Relaxed crystal structures

EuGa2Se4 (Cccm), relaxed in r2SCAN+rVV10:
{"group": "Cccm", "cell": {"a": 6.268, "b": 10.717, "c": 10.775}, "sites": [["Eu", "4a", 0, 0, 0.25], ["Ga", "8l", 0.0014, 0.2617, 0], ["Se", "8k", 0.25, 0.25, 0.1717], ["Se", "8l", 0.2335, 0.9213, 0]]}

EuGa2O4 (C2221), relaxed in r2SCAN+rVV10:
{"group": "C222_1", "cell": {"a": 4.668, "b": 9.794, "c": 8.894}, "sites": [["Eu", "4b", 0, 0.0345, 0.25], ["Ga", "8c", 0.059, 0.346, 0.4448], ["O", "4a", 0.2329, 0, 0], ["O", "4b", 0, 0.4057, 0.25], ["O", "8c", 0.2432, 0.3163, 0.928]]}

LiEuGaF6 (P312), relaxed in r2SCAN+rVV10:
{"group": "P312", "cell": {"a": 5.117, "c": 5.194}, "sites": [["Eu", "1a", 0, 0, 0], ["Li", "1d", "1/3", "2/3", 0.5], ["Ga", "1f", "2/3", "1/3", 0.5], ["F", "6l", 0.3795, 0.0158, 0.2919]]}

EuGaF5 (P21), relaxed in r2SCAN+rVV10:
{"group": "P2_1", "cell": {"a": 7.19, "b": 4.453, "c": 5.602, "beta": 102.23}, "sites": [["Eu", "2a", 0.3485, 0.66, 0.7133], ["Ga", "2a", 0.172, 0.0064, 0.1659], ["F", "2a", 0.0435, 0.7608, 0.8899], ["F", "2a", 0.3317, 0.215, 0.426], ["F", "2a", 0.3826, 0.7415, 0.1816], ["F", "2a", 0.078, 0.7862, 0.3877], ["F", "2a", 0.2824, 0.2032, 0.935]]}

EuGaHF4 (P4/nmm), relaxed in r2SCAN+rVV10:
{"group": "P4/nmm", "origin": 2, "cell": {"a": 6.014, "c": 5.664}, "sites": [["Eu", "2a", 0.75, 0.25, 0], ["Ga", "2c", 0.25, 0.25, 0.3687], ["H", "2c", 0.25, 0.25, 0.6363], ["F", "8j", 0.0432, 0.0432, 0.2315]]}

Eu3Ga2F8 (I4/mmm), relaxed in r2SCAN+rVV10:
{"group": "I4/mmm", "cell": {"a": 3.973, "c": 26.108}, "sites": [["Eu", "2a", 0, 0, 0], ["Eu", "4e", 0, 0, 0.3839], ["Ga", "4e", 0, 0, 0.2377], ["F", "8g", 0, 0.5, 0.0542], ["F", "8g", 0, 0.5, 0.1613]]}

Sr3Ga2F8 (I4/mmm), relaxed in r2SCAN+rVV10:
{"group": "I4/mmm", "cell": {"a": 4.02, "c": 26.077}, "sites": [["Sr", "2a", 0, 0, 0], ["Sr", "4e", 0, 0, 0.3882], ["Ga", "4e", 0, 0, 0.2132], ["F", "8g", 0, 0.5, 0.0559], ["F", "8g", 0, 0.5, 0.1672]]}

EuGaF5 (P21), relaxed in r2SCAN+rVV10:
{"group": "P2_1", "cell": {"a": 6.924, "b": 4.671, "c": 5.429, "beta": 102.73}, "sites": [["Eu", "2a", 0.3152, 0.66, 0.6935], ["Ga", "2a", 0.1709, 0.0641, 0.1654], ["F", "2a", 0.0038, 0.8829, 0.8742], ["F", "2a", 0.3508, 0.2114, 0.4477], ["F", "2a", 0.3243, 0.733, 0.1943], ["F", "2a", 0.0199, 0.911, 0.3759], ["F", "2a", 0.3306, 0.2028, 0.9549]]}

NaEuGaF6 (P3), relaxed in r2SCAN+rVV10:
{"group": "P3", "cell": {"a": 5.46, "c": 4.208}, "sites": [["Ga", "1a", 0, 0, 0], ["Eu", "1b", "1/3", "2/3", 0.7054], ["Na", "1c", "2/3", "1/3", 0.2945], ["F", "3d", 0.2375, 0.8986, 0.2234], ["F", "3d", 0.7825, 0.1119, 0.7509]]}

SrF2 (Fm-3m), relaxed in r2SCAN+rVV10:
{"group": "Fm-3m", "cell": {"a": 5.765}, "sites": [["Sr", "4a", 0, 0, 0], ["F", "8c", 0.25, 0.25, 0.25]]}
